Relaxed structures from a DFT study of the etch step *W + *OH + HF(g) → *W-F + H2O(g) (HF turning OH into H2O; once the site has reacted with 1 HF) on W(110), with half a layer of O in threefold hollows (2×1)

They can include metastable forms and reference structures, such as a clean host or a free molecule. Learned potentials proposed many of the starting structures, and made any amorphous part.

A slab (FHO8W64), relaxed in r2SCAN+rVV10 with the first 32 atoms held:
74
Lattice="10.9511 0 0 -3.6504 10.3248 0 0 0 22.5" pbc="T T F"
W 0.913 1.291 6
W 3.65 1.291 6
W 6.388 1.291 6
W 9.126 1.291 6
W 0 3.872 6
W 2.738 3.872 6
W 5.475 3.872 6
W 8.213 3.872 6
W -0.913 6.453 6
W 1.825 6.453 6
W 4.563 6.453 6
W 7.301 6.453 6
W -1.825 9.034 6
W 0.913 9.034 6
W 3.65 9.034 6
W 6.388 9.034 6
W 0 0 8.235
W 2.738 0 8.235
W 5.476 0 8.235
W 8.213 0 8.235
W -0.913 2.581 8.235
W 1.825 2.581 8.235
W 4.563 2.581 8.235
W 7.301 2.581 8.235
W -1.825 5.162 8.235
W 0.913 5.162 8.235
W 3.65 5.162 8.235
W 6.388 5.162 8.235
W -2.738 7.744 8.235
W 0 7.744 8.235
W 2.738 7.744 8.235
W 5.475 7.744 8.235
W 0.907 1.297 10.492
W 3.637 1.3 10.466
W 6.37 1.303 10.501
W 9.11 1.302 10.454
W -0.011 3.882 10.484
W 2.728 3.887 10.483
W 5.455 3.888 10.523
W 8.192 3.885 10.451
W -0.925 6.465 10.494
W 1.809 6.465 10.46
W 4.553 6.466 10.517
W 7.282 6.47 10.461
W -1.835 9.044 10.5
W 0.9 9.046 10.467
W 3.64 9.044 10.497
W 6.373 9.051 10.452
W 9.926 2.675 12.648
W 5.372 0.113 12.669
W 10.854 0.085 12.659
W 1.789 2.536 12.685
W 4.484 2.624 12.714
W 7.316 2.566 12.696
W 0.881 5.146 12.694
W 6.41 5.142 12.709
W 3.461 5.247 12.713
W 9.008 5.247 12.658
W 0.017 7.729 12.715
W 2.65 7.789 12.666
W 5.49 7.757 12.691
W 8.112 7.843 12.667
W -0.899 10.302 12.715
W 4.576 10.296 12.711
O 0.428 3.488 13.846
O 1.333 0.894 13.863
O 6.839 0.91 13.856
O 5.97 3.498 13.864
O -0.514 6.073 13.852
O -1.406 8.651 13.861
O 4.079 8.652 13.863
O 5.055 6.079 14.032
F 3.499 3.75 14.265
H 5.041 6.038 14.998

A slab (FHO8W64), relaxed in r2SCAN+rVV10 with the first 32 atoms held:
74
Lattice="10.9511 0 0 -3.6504 10.3248 0 0 0 22.5" pbc="T T F"
W 0.913 1.291 6
W 3.65 1.291 6
W 6.388 1.291 6
W 9.126 1.291 6
W 0 3.872 6
W 2.738 3.872 6
W 5.475 3.872 6
W 8.213 3.872 6
W -0.913 6.453 6
W 1.825 6.453 6
W 4.563 6.453 6
W 7.301 6.453 6
W -1.825 9.034 6
W 0.913 9.034 6
W 3.65 9.034 6
W 6.388 9.034 6
W 0 0 8.235
W 2.738 0 8.235
W 5.476 0 8.235
W 8.213 0 8.235
W -0.913 2.581 8.235
W 1.825 2.581 8.235
W 4.563 2.581 8.235
W 7.301 2.581 8.235
W -1.825 5.162 8.235
W 0.913 5.162 8.235
W 3.65 5.162 8.235
W 6.388 5.162 8.235
W -2.738 7.744 8.235
W 0 7.744 8.235
W 2.738 7.744 8.235
W 5.475 7.744 8.235
W 0.903 1.298 10.497
W 3.636 1.303 10.467
W 6.38 1.302 10.5
W 9.108 1.307 10.452
W -0.008 3.875 10.492
W 2.723 3.879 10.463
W 5.457 3.888 10.506
W 8.196 3.885 10.455
W -0.922 6.465 10.485
W 1.815 6.47 10.476
W 4.545 6.463 10.532
W 7.28 6.465 10.453
W -1.834 9.046 10.497
W 0.901 9.044 10.463
W 3.641 9.05 10.504
W 6.374 9.052 10.454
W 9.007 5.261 12.65
W 5.384 0.051 12.666
W 10.852 0.093 12.66
W 1.835 2.549 12.716
W 7.31 2.556 12.713
W 4.457 2.696 12.674
W 9.933 2.654 12.654
W 0.878 5.113 12.678
W 6.427 5.136 12.705
W 3.526 5.197 12.7
W -0.02 7.726 12.695
W 2.612 7.843 12.71
W 5.492 7.755 12.694
W 8.108 7.825 12.667
W -0.888 10.305 12.719
W 4.573 10.303 12.707
O 6.802 0.911 13.849
O -0.479 6.062 13.842
O 1.328 0.9 13.855
O 0.416 3.47 13.856
O 5.921 3.492 13.871
O -1.419 8.654 13.856
O 4.133 8.682 13.88
O 5.091 6.057 14.016
F 2.608 6.291 14.286
H 5.002 6.076 14.978

A slab (FHO8W64), relaxed in r2SCAN+rVV10 with the first 32 atoms held:
74
Lattice="10.9511 0 0 -3.6504 10.3248 0 0 0 22.5" pbc="T T F"
W 0.913 1.291 6
W 3.65 1.291 6
W 6.388 1.291 6
W 9.126 1.291 6
W 0 3.872 6
W 2.738 3.872 6
W 5.475 3.872 6
W 8.213 3.872 6
W -0.913 6.453 6
W 1.825 6.453 6
W 4.563 6.453 6
W 7.301 6.453 6
W -1.825 9.034 6
W 0.913 9.034 6
W 3.65 9.034 6
W 6.388 9.034 6
W 0 0 8.235
W 2.738 0 8.235
W 5.476 0 8.235
W 8.213 0 8.235
W -0.913 2.581 8.235
W 1.825 2.581 8.235
W 4.563 2.581 8.235
W 7.301 2.581 8.235
W -1.825 5.162 8.235
W 0.913 5.162 8.235
W 3.65 5.162 8.235
W 6.388 5.162 8.235
W -2.738 7.744 8.235
W 0 7.744 8.235
W 2.738 7.744 8.235
W 5.475 7.744 8.235
W 9.103 1.302 10.449
W 0.905 1.302 10.496
W 3.634 1.305 10.463
W 6.378 1.3 10.499
W -0.008 3.88 10.495
W 2.72 3.88 10.464
W 5.468 3.879 10.5
W 8.197 3.885 10.456
W -0.926 6.473 10.5
W 1.807 6.469 10.452
W 4.55 6.452 10.498
W 7.278 6.467 10.468
W -1.831 9.042 10.514
W 0.899 9.046 10.462
W 3.65 9.037 10.502
W 6.38 9.043 10.475
W 10.853 0.144 12.635
W 3.512 5.257 12.632
W 5.373 0.079 12.662
W 1.842 2.557 12.719
W 7.32 2.558 12.715
W 4.462 2.663 12.667
W 9.941 2.652 12.661
W 0.93 5.135 12.713
W 6.398 5.12 12.701
W 9.009 5.267 12.657
W 0.011 7.727 12.711
W 5.492 7.75 12.747
W 2.663 7.831 12.663
W 8.131 7.759 12.728
W -0.895 10.291 12.718
W 4.569 10.307 12.712
O 1.343 0.906 13.855
O 6.814 0.916 13.85
O 0.406 3.487 13.852
O 5.897 3.485 13.86
O -0.477 6.059 13.854
O -1.377 8.659 13.882
O 4.084 8.676 13.886
O 5.035 6.02 14.04
F 6.86 8.075 14.385
H 5.106 6.074 15.002

A slab (FHO8W64), relaxed in r2SCAN+rVV10 with the first 32 atoms held:
74
Lattice="10.9511 0 0 -3.6504 10.3248 0 0 0 25" pbc="T T F"
W 0.913 1.291 6
W 3.65 1.291 6
W 6.388 1.291 6
W 9.126 1.291 6
W 0 3.872 6
W 2.738 3.872 6
W 5.475 3.872 6
W 8.213 3.872 6
W -0.913 6.453 6
W 1.825 6.453 6
W 4.563 6.453 6
W 7.301 6.453 6
W -1.825 9.034 6
W 0.913 9.034 6
W 3.65 9.034 6
W 6.388 9.034 6
W 0 0 8.235
W 2.738 0 8.235
W 5.476 0 8.235
W 8.213 0 8.235
W -0.913 2.581 8.235
W 1.825 2.581 8.235
W 4.563 2.581 8.235
W 7.301 2.581 8.235
W -1.825 5.162 8.235
W 0.913 5.162 8.235
W 3.65 5.162 8.235
W 6.388 5.162 8.235
W -2.738 7.744 8.235
W 0 7.744 8.235
W 2.738 7.744 8.235
W 5.475 7.744 8.235
W 9.103 1.302 10.45
W 0.905 1.302 10.495
W 3.634 1.305 10.464
W 6.377 1.3 10.499
W -0.008 3.88 10.494
W 2.72 3.881 10.464
W 5.468 3.88 10.5
W 8.198 3.885 10.456
W -0.926 6.473 10.499
W 1.807 6.469 10.452
W 4.551 6.453 10.498
W 7.278 6.467 10.468
W -1.831 9.042 10.513
W 0.899 9.045 10.462
W 3.65 9.038 10.501
W 6.38 9.043 10.476
W 10.852 0.146 12.634
W 3.512 5.258 12.633
W 5.374 0.082 12.662
W 1.842 2.558 12.72
W 7.319 2.56 12.715
W 4.462 2.665 12.666
W 9.941 2.653 12.66
W 0.929 5.136 12.713
W 6.398 5.121 12.701
W 9.009 5.27 12.656
W 0.011 7.729 12.711
W 2.663 7.832 12.663
W 5.491 7.752 12.747
W 8.132 7.762 12.727
W -0.896 10.293 12.718
W 4.568 10.31 12.713
O 1.343 0.909 13.855
O 6.813 0.919 13.851
O 0.405 3.49 13.853
O 5.897 3.488 13.861
O -0.476 6.062 13.855
O -1.377 8.661 13.883
O 4.084 8.678 13.886
O 5.035 6.024 14.041
F 6.861 8.087 14.382
H 5.104 6.078 15.003

A slab (F2H2O8W64), relaxed in r2SCAN+rVV10 with the first 32 atoms held:
76
Lattice="10.9511 0 0 -3.6504 10.3248 0 0 0 25" pbc="T T F"
W 0.913 1.291 6
W 3.65 1.291 6
W 6.388 1.291 6
W 9.126 1.291 6
W 0 3.872 6
W 2.738 3.872 6
W 5.475 3.872 6
W 8.213 3.872 6
W -0.913 6.453 6
W 1.825 6.453 6
W 4.563 6.453 6
W 7.301 6.453 6
W -1.825 9.034 6
W 0.913 9.034 6
W 3.65 9.034 6
W 6.388 9.034 6
W 0 0 8.235
W 2.738 0 8.235
W 5.476 0 8.235
W 8.213 0 8.235
W -0.913 2.581 8.235
W 1.825 2.581 8.235
W 4.563 2.581 8.235
W 7.301 2.581 8.235
W -1.825 5.162 8.235
W 0.913 5.162 8.235
W 3.65 5.162 8.235
W 6.388 5.162 8.235
W -2.738 7.744 8.235
W 0 7.744 8.235
W 2.738 7.744 8.235
W 5.475 7.744 8.235
W 9.104 1.302 10.449
W 0.905 1.302 10.494
W 3.635 1.306 10.462
W 6.378 1.299 10.499
W -0.008 3.881 10.496
W 2.719 3.881 10.462
W 5.468 3.879 10.499
W 8.197 3.884 10.455
W -0.928 6.473 10.503
W 1.807 6.468 10.454
W 4.551 6.453 10.503
W 7.28 6.467 10.468
W -1.831 9.043 10.513
W 0.899 9.045 10.462
W 3.651 9.037 10.502
W 6.38 9.041 10.472
W 10.856 0.135 12.63
W 3.511 5.249 12.639
W 5.377 0.079 12.662
W 1.841 2.558 12.719
W 7.32 2.557 12.714
W 4.462 2.662 12.666
W 9.94 2.655 12.662
W 0.928 5.136 12.714
W 6.397 5.12 12.7
W 9.01 5.261 12.658
W 0.014 7.727 12.713
W 2.658 7.831 12.663
W 5.5 7.753 12.743
W 8.133 7.769 12.728
W -0.894 10.293 12.717
W 4.573 10.306 12.712
O 6.816 0.913 13.85
O 1.342 0.905 13.851
O 0.407 3.488 13.852
O 5.899 3.484 13.854
O -0.48 6.061 13.854
O -1.375 8.661 13.883
O 4.086 8.668 13.88
O 5.013 6.014 14.006
F 6.879 8.064 14.469
H 5.134 6.116 14.984
H 6.4 7.325 15.825
F 5.876 6.712 16.325

A slab (F2H2O8W64), relaxed in r2SCAN+rVV10 with the first 32 atoms held:
76
Lattice="10.9511 0 0 -3.6504 10.3248 0 0 0 25" pbc="T T F"
W 0.913 1.291 6
W 3.65 1.291 6
W 6.388 1.291 6
W 9.126 1.291 6
W 0 3.872 6
W 2.738 3.872 6
W 5.475 3.872 6
W 8.213 3.872 6
W -0.913 6.453 6
W 1.825 6.453 6
W 4.563 6.453 6
W 7.301 6.453 6
W -1.825 9.034 6
W 0.913 9.034 6
W 3.65 9.034 6
W 6.388 9.034 6
W 0 0 8.235
W 2.738 0 8.235
W 5.476 0 8.235
W 8.213 0 8.235
W -0.913 2.581 8.235
W 1.825 2.581 8.235
W 4.563 2.581 8.235
W 7.301 2.581 8.235
W -1.825 5.162 8.235
W 0.913 5.162 8.235
W 3.65 5.162 8.235
W 6.388 5.162 8.235
W -2.738 7.744 8.235
W 0 7.744 8.235
W 2.738 7.744 8.235
W 5.475 7.744 8.235
W 9.104 1.302 10.45
W 0.905 1.302 10.496
W 3.635 1.306 10.464
W 6.378 1.301 10.499
W -0.007 3.881 10.495
W 2.719 3.88 10.462
W 5.468 3.88 10.503
W 8.198 3.884 10.456
W -0.927 6.472 10.499
W 1.807 6.468 10.454
W 4.55 6.452 10.498
W 7.279 6.465 10.468
W -1.831 9.043 10.512
W 0.898 9.047 10.46
W 3.65 9.039 10.503
W 6.379 9.043 10.475
W 10.853 0.144 12.638
W 3.517 5.256 12.639
W 5.377 0.079 12.662
W 1.844 2.561 12.719
W 7.32 2.557 12.716
W 4.462 2.667 12.666
W 9.942 2.651 12.662
W 0.929 5.137 12.715
W 6.4 5.121 12.709
W 9.01 5.265 12.655
W 0.01 7.727 12.711
W 2.65 7.836 12.654
W 5.491 7.756 12.733
W 8.13 7.763 12.725
W -0.897 10.294 12.715
W 4.569 10.313 12.713
O 1.345 0.912 13.853
O 6.816 0.917 13.855
O 0.406 3.491 13.851
O 5.902 3.484 13.857
O -0.48 6.062 13.852
O -1.378 8.662 13.879
O 4.095 8.666 13.927
O 5.017 6.025 14.007
F 6.858 8.076 14.374
H 4.922 6.276 14.961
H 4.21 8.06 15.425
F 4.366 7.385 16.089

A slab (F2H2O8W64), relaxed in r2SCAN+rVV10 with the first 32 atoms held:
76
Lattice="10.9511 0 0 -3.6504 10.3248 0 0 0 25" pbc="T T F"
W 0.913 1.291 6
W 3.65 1.291 6
W 6.388 1.291 6
W 9.126 1.291 6
W 0 3.872 6
W 2.738 3.872 6
W 5.475 3.872 6
W 8.213 3.872 6
W -0.913 6.453 6
W 1.825 6.453 6
W 4.563 6.453 6
W 7.301 6.453 6
W -1.825 9.034 6
W 0.913 9.034 6
W 3.65 9.034 6
W 6.388 9.034 6
W 0 0 8.235
W 2.738 0 8.235
W 5.476 0 8.235
W 8.213 0 8.235
W -0.913 2.581 8.235
W 1.825 2.581 8.235
W 4.563 2.581 8.235
W 7.301 2.581 8.235
W -1.825 5.162 8.235
W 0.913 5.162 8.235
W 3.65 5.162 8.235
W 6.388 5.162 8.235
W -2.738 7.744 8.235
W 0 7.744 8.235
W 2.738 7.744 8.235
W 5.475 7.744 8.235
W 9.103 1.302 10.449
W 0.905 1.301 10.495
W 3.634 1.306 10.465
W 6.378 1.301 10.5
W -0.007 3.88 10.494
W 2.719 3.881 10.461
W 5.467 3.878 10.501
W 8.198 3.885 10.456
W -0.926 6.473 10.499
W 1.807 6.468 10.453
W 4.548 6.454 10.495
W 7.278 6.467 10.467
W -1.831 9.042 10.513
W 0.899 9.046 10.463
W 3.649 9.038 10.502
W 6.379 9.043 10.476
W 10.851 0.147 12.635
W 3.519 5.257 12.631
W 5.374 0.082 12.664
W 1.845 2.559 12.72
W 7.321 2.563 12.717
W 4.455 2.665 12.663
W 9.94 2.652 12.661
W 0.929 5.136 12.711
W 6.391 5.128 12.688
W 9.01 5.269 12.658
W 0.013 7.729 12.712
W 2.664 7.834 12.664
W 8.133 7.757 12.726
W -0.895 10.292 12.718
W 4.567 10.311 12.712
W 5.49 7.746 12.752
O 0.408 3.488 13.849
O 1.343 0.91 13.853
O 6.813 0.919 13.851
O 5.909 3.475 13.902
O -0.476 6.064 13.853
O -1.378 8.661 13.878
O 4.084 8.683 13.882
O 5.031 6.019 14.02
F 6.869 8.113 14.366
H 5.129 5.837 14.987
H 5.696 4.002 15.396
F 5.495 4.61 16.114

A slab (F2O7W64), relaxed in r2SCAN+rVV10 with the first 32 atoms held:
73
Lattice="10.9511 0 0 -3.6504 10.3248 0 0 0 25" pbc="T T F"
W 0.913 1.291 6
W 3.65 1.291 6
W 6.388 1.291 6
W 9.126 1.291 6
W 0 3.872 6
W 2.738 3.872 6
W 5.475 3.872 6
W 8.213 3.872 6
W -0.913 6.453 6
W 1.825 6.453 6
W 4.563 6.453 6
W 7.301 6.453 6
W -1.825 9.034 6
W 0.913 9.034 6
W 3.65 9.034 6
W 6.388 9.034 6
W 0 0 8.235
W 2.738 0 8.235
W 5.476 0 8.235
W 8.213 0 8.235
W -0.913 2.581 8.235
W 1.825 2.581 8.235
W 4.563 2.581 8.235
W 7.301 2.581 8.235
W -1.825 5.162 8.235
W 0.913 5.162 8.235
W 3.65 5.162 8.235
W 6.388 5.162 8.235
W -2.738 7.744 8.235
W 0 7.744 8.235
W 2.738 7.744 8.235
W 5.475 7.744 8.235
W 7.286 6.463 10.445
W 0.9 1.303 10.504
W 3.635 1.297 10.464
W 6.377 1.307 10.5
W 9.101 1.315 10.454
W -0.006 3.879 10.495
W 2.728 3.874 10.459
W 5.462 3.882 10.492
W 8.194 3.89 10.468
W -0.921 6.47 10.489
W 1.82 6.467 10.466
W 4.547 6.461 10.491
W -1.837 9.044 10.515
W 0.907 9.036 10.463
W 6.376 9.05 10.496
W 3.636 9.056 10.494
W 3.577 5.197 12.635
W 5.491 7.731 12.637
W 5.375 0.044 12.661
W 8.187 0.033 12.683
W 10.825 0.167 12.69
W 1.84 2.536 12.711
W 7.307 2.585 12.727
W 9.941 2.633 12.663
W 4.46 2.673 12.672
W 0.888 5.1 12.673
W 6.354 5.184 12.693
W 8.997 5.293 12.652
W 0.021 7.717 12.696
W 2.687 7.807 12.715
W 8.149 7.757 12.691
W -0.887 10.289 12.72
O 0.404 3.465 13.845
O -0.456 6.041 13.84
O 4.185 8.694 13.836
O 1.381 0.907 13.884
O 6.768 0.932 13.854
O 5.844 3.574 13.86
O -1.359 8.635 13.852
F 7.011 8.749 14.157
F 2.855 6.264 14.281

A slab (F2O7W64), relaxed in r2SCAN+rVV10 with the first 32 atoms held:
73
Lattice="10.9511 0 0 -3.6504 10.3248 0 0 0 25" pbc="T T F"
W 0.913 1.291 6
W 3.65 1.291 6
W 6.388 1.291 6
W 9.126 1.291 6
W 0 3.872 6
W 2.738 3.872 6
W 5.475 3.872 6
W 8.213 3.872 6
W -0.913 6.453 6
W 1.825 6.453 6
W 4.563 6.453 6
W 7.301 6.453 6
W -1.825 9.034 6
W 0.913 9.034 6
W 3.65 9.034 6
W 6.388 9.034 6
W 0 0 8.235
W 2.738 0 8.235
W 5.476 0 8.235
W 8.213 0 8.235
W -0.913 2.581 8.235
W 1.825 2.581 8.235
W 4.563 2.581 8.235
W 7.301 2.581 8.235
W -1.825 5.162 8.235
W 0.913 5.162 8.235
W 3.65 5.162 8.235
W 6.388 5.162 8.235
W -2.738 7.744 8.235
W 0 7.744 8.235
W 2.738 7.744 8.235
W 5.475 7.744 8.235
W 1.812 6.466 10.447
W 0.905 1.297 10.497
W 3.64 1.301 10.468
W 6.371 1.307 10.502
W 9.11 1.304 10.453
W -0.009 3.882 10.487
W 2.731 3.88 10.472
W 5.461 3.882 10.51
W 8.195 3.888 10.461
W -0.922 6.469 10.496
W 4.55 6.46 10.482
W 7.281 6.465 10.454
W -1.838 9.043 10.518
W 0.906 9.04 10.468
W 3.636 9.043 10.495
W 6.372 9.043 10.495
W 3.501 5.222 12.631
W 8.196 0.029 12.686
W 5.366 0.098 12.665
W 10.831 0.153 12.696
W 1.796 2.529 12.687
W 4.481 2.632 12.724
W 7.328 2.585 12.702
W 9.945 2.646 12.657
W 0.897 5.138 12.687
W 6.355 5.176 12.697
W 9.003 5.286 12.654
W 0.047 7.73 12.705
W 2.733 7.749 12.689
W 5.476 7.726 12.664
W 8.146 7.766 12.688
W -0.898 10.295 12.717
O 0.411 3.49 13.838
O 5.957 3.551 13.846
O -0.479 6.057 13.841
O 4.128 8.694 13.843
O 1.382 0.907 13.894
O 6.805 0.927 13.857
O -1.359 8.634 13.85
F 6.989 8.727 14.167
F 3.534 3.78 14.252

A slab (F2O7W64), relaxed in r2SCAN+rVV10 with the first 32 atoms held:
73
Lattice="10.9511 0 0 -3.6504 10.3248 0 0 0 25" pbc="T T F"
W 0.913 1.291 6
W 3.65 1.291 6
W 6.388 1.291 6
W 9.126 1.291 6
W 0 3.872 6
W 2.738 3.872 6
W 5.475 3.872 6
W 8.213 3.872 6
W -0.913 6.453 6
W 1.825 6.453 6
W 4.563 6.453 6
W 7.301 6.453 6
W -1.825 9.034 6
W 0.913 9.034 6
W 3.65 9.034 6
W 6.388 9.034 6
W 0 0 8.235
W 2.738 0 8.235
W 5.476 0 8.235
W 8.213 0 8.235
W -0.913 2.581 8.235
W 1.825 2.581 8.235
W 4.563 2.581 8.235
W 7.301 2.581 8.235
W -1.825 5.162 8.235
W 0.913 5.162 8.235
W 3.65 5.162 8.235
W 6.388 5.162 8.235
W -2.738 7.744 8.235
W 0 7.744 8.235
W 2.738 7.744 8.235
W 5.475 7.744 8.235
W 9.108 1.305 10.447
W 0.903 1.301 10.497
W 3.634 1.299 10.455
W 6.38 1.293 10.498
W -0.018 3.893 10.498
W 2.719 3.872 10.454
W 5.464 3.866 10.48
W 8.189 3.891 10.473
W -0.922 6.472 10.515
W 1.808 6.466 10.451
W 4.553 6.45 10.472
W 7.28 6.458 10.48
W -1.827 9.043 10.505
W 0.908 9.042 10.469
W 3.645 9.035 10.503
W 6.369 9.036 10.485
W 10.875 0.158 12.641
W 3.563 5.229 12.568
W 8.243 0.018 12.7
W 5.378 0.069 12.663
W 7.309 2.545 12.698
W 1.85 2.563 12.713
W 4.473 2.664 12.656
W 9.94 2.675 12.659
W 0.907 5.15 12.706
W 6.323 5.162 12.73
W 9.017 5.207 12.712
W 0.026 7.724 12.713
W 5.488 7.717 12.698
W 2.731 7.769 12.693
W 8.15 7.832 12.677
W -0.882 10.301 12.716
O 6.811 0.899 13.847
O 0.422 3.487 13.85
O 4.124 8.705 13.848
O 1.358 0.915 13.865
O 5.896 3.468 13.858
O -0.464 6.071 13.874
O -1.354 8.664 13.874
F 7.708 5.492 14.332
F 6.85 8.117 14.309

A slab (F2O7W64), relaxed in r2SCAN+rVV10 with the first 32 atoms held:
73
Lattice="10.9511 0 0 -3.6504 10.3248 0 0 0 25" pbc="T T F"
W 0.913 1.291 6
W 3.65 1.291 6
W 6.388 1.291 6
W 9.126 1.291 6
W 0 3.872 6
W 2.738 3.872 6
W 5.476 3.872 6
W 8.213 3.872 6
W -0.913 6.453 6
W 1.825 6.453 6
W 4.563 6.453 6
W 7.301 6.453 6
W -1.825 9.034 6
W 0.913 9.034 6
W 3.65 9.034 6
W 6.388 9.034 6
W 0 0 8.235
W 2.738 0 8.235
W 5.476 0 8.235
W 8.213 0 8.235
W -0.913 2.581 8.235
W 1.825 2.581 8.235
W 4.563 2.581 8.235
W 7.301 2.581 8.235
W -1.825 5.162 8.235
W 0.913 5.162 8.235
W 3.65 5.162 8.235
W 6.388 5.162 8.235
W -2.738 7.744 8.235
W 0 7.744 8.235
W 2.738 7.744 8.235
W 5.476 7.744 8.235
W 9.103 1.302 10.449
W 1.806 6.467 10.448
W 0.905 1.302 10.497
W 3.634 1.304 10.463
W 6.378 1.301 10.498
W -0.007 3.881 10.494
W 2.722 3.881 10.469
W 5.47 3.88 10.5
W 8.197 3.887 10.456
W -0.925 6.473 10.498
W 4.551 6.453 10.495
W 7.278 6.465 10.465
W -1.831 9.042 10.513
W 0.901 9.044 10.464
W 3.647 9.038 10.499
W 6.379 9.039 10.481
W 10.855 0.153 12.639
W 3.508 5.249 12.618
W 5.372 0.082 12.659
W 1.843 2.553 12.722
W 7.317 2.566 12.713
W 4.464 2.653 12.667
W 9.941 2.652 12.659
W 0.929 5.132 12.71
W 6.392 5.127 12.701
W 9.004 5.273 12.655
W 0.016 7.726 12.71
W 2.68 7.82 12.664
W 5.492 7.76 12.732
W 8.136 7.759 12.722
W -0.894 10.29 12.718
W 4.569 10.313 12.709
O 6.82 0.923 13.845
O 0.403 3.487 13.85
O 5.885 3.498 13.849
O -0.475 6.057 13.85
O 1.347 0.906 13.859
O -1.375 8.657 13.878
O 4.094 8.681 13.875
F 5.057 5.98 14.111
F 6.856 8.103 14.352

A slab (F2O7W64), relaxed in r2SCAN+rVV10 with the first 32 atoms held:
73
Lattice="10.9511 0 0 -3.6504 10.3248 0 0 0 25" pbc="T T F"
W 0.91 1.29 6
W 3.65 1.29 6
W 6.39 1.29 6
W 9.13 1.29 6
W 0 3.87 6
W 2.74 3.87 6
W 5.48 3.87 6
W 8.21 3.87 6
W -0.91 6.45 6
W 1.83 6.45 6
W 4.56 6.45 6
W 7.3 6.45 6
W -1.83 9.03 6
W 0.91 9.03 6
W 3.65 9.03 6
W 6.39 9.03 6
W 0 0 8.24
W 2.74 0 8.24
W 5.48 0 8.24
W 8.21 0 8.24
W -0.91 2.58 8.24
W 1.83 2.58 8.24
W 4.56 2.58 8.24
W 7.3 2.58 8.24
W 0.91 5.16 8.24
W 3.65 5.16 8.24
W 6.39 5.16 8.24
W 9.121 5.16 8.24
W 0 7.74 8.24
W 2.74 7.74 8.24
W 5.48 7.74 8.24
W 8.211 7.74 8.24
W 0.908 1.295 10.497
W 3.638 1.297 10.47
W 6.371 1.302 10.505
W 9.11 1.3 10.459
W -0.011 3.881 10.488
W 2.732 3.888 10.493
W 5.458 3.886 10.527
W 8.19 3.883 10.457
W -0.924 6.463 10.498
W 1.808 6.464 10.459
W 4.554 6.464 10.519
W 7.283 6.466 10.465
W -1.834 9.041 10.504
W 0.903 9.043 10.472
W 3.639 9.043 10.499
W 6.373 9.047 10.46
W 5.375 0.111 12.671
W 10.86 0.086 12.665
W 1.786 2.525 12.692
W 4.484 2.616 12.72
W 7.315 2.569 12.699
W 9.927 2.672 12.651
W 0.883 5.139 12.694
W 3.452 5.236 12.7
W 6.412 5.151 12.715
W 9.004 5.247 12.662
W 0.025 7.724 12.718
W 2.666 7.774 12.672
W 5.495 7.762 12.682
W 8.119 7.844 12.671
W -0.895 10.299 12.721
W 4.579 10.298 12.713
O 0.427 3.484 13.848
O -0.512 6.067 13.849
O 1.335 0.886 13.872
O 6.844 0.912 13.857
O 5.963 3.509 13.857
O -1.399 8.646 13.862
O 4.092 8.647 13.857
F 5.111 6.075 14.109
F 3.5 3.762 14.247

A slab (F2O7W64), relaxed in r2SCAN+rVV10 with the first 32 atoms held:
73
Lattice="10.9511 0 0 -3.6504 10.3248 0 0 0 25" pbc="T T F"
W 0.91 1.29 6
W 3.65 1.29 6
W 6.39 1.29 6
W 9.13 1.29 6
W 0 3.87 6
W 2.74 3.87 6
W 5.48 3.87 6
W 8.21 3.87 6
W -0.91 6.45 6
W 1.83 6.45 6
W 4.56 6.45 6
W 7.3 6.45 6
W -1.83 9.03 6
W 0.91 9.03 6
W 3.65 9.03 6
W 6.39 9.03 6
W 0 0 8.24
W 2.74 0 8.24
W 5.48 0 8.24
W 8.21 0 8.24
W -0.91 2.58 8.24
W 1.83 2.58 8.24
W 4.56 2.58 8.24
W 7.3 2.58 8.24
W 0.91 5.16 8.24
W 3.65 5.16 8.24
W 6.39 5.16 8.24
W 9.121 5.16 8.24
W 0 7.74 8.24
W 2.74 7.74 8.24
W 5.48 7.74 8.24
W 8.211 7.74 8.24
W 0.906 1.3 10.502
W 3.63 1.298 10.461
W 6.376 1.301 10.507
W 9.107 1.303 10.465
W -0.01 3.873 10.498
W 2.728 3.882 10.472
W 5.472 3.883 10.504
W 8.19 3.882 10.463
W -0.926 6.451 10.492
W 1.804 6.465 10.462
W 4.553 6.469 10.506
W 7.282 6.463 10.462
W -1.828 9.037 10.503
W 0.907 9.037 10.489
W 3.638 9.04 10.513
W 6.376 9.047 10.463
W 3.499 5.255 12.622
W 5.37 0.143 12.655
W 10.854 0.08 12.669
W 1.844 2.538 12.728
W 4.47 2.64 12.672
W 7.315 2.578 12.72
W 9.932 2.665 12.664
W 0.919 5.11 12.707
W 6.405 5.153 12.723
W 9.019 5.265 12.657
W -0.003 7.72 12.722
W 2.679 7.738 12.733
W 5.476 7.757 12.679
W 8.127 7.837 12.668
W -0.907 10.305 12.717
W 4.577 10.3 12.715
O 1.319 0.905 13.863
O 6.834 0.927 13.852
O 0.409 3.469 13.853
O 5.878 3.51 13.856
O -0.474 6.026 13.86
O -1.399 8.665 13.869
O 4.126 8.662 13.878
F 5.089 6.003 14.139
F 1.435 8.185 14.332
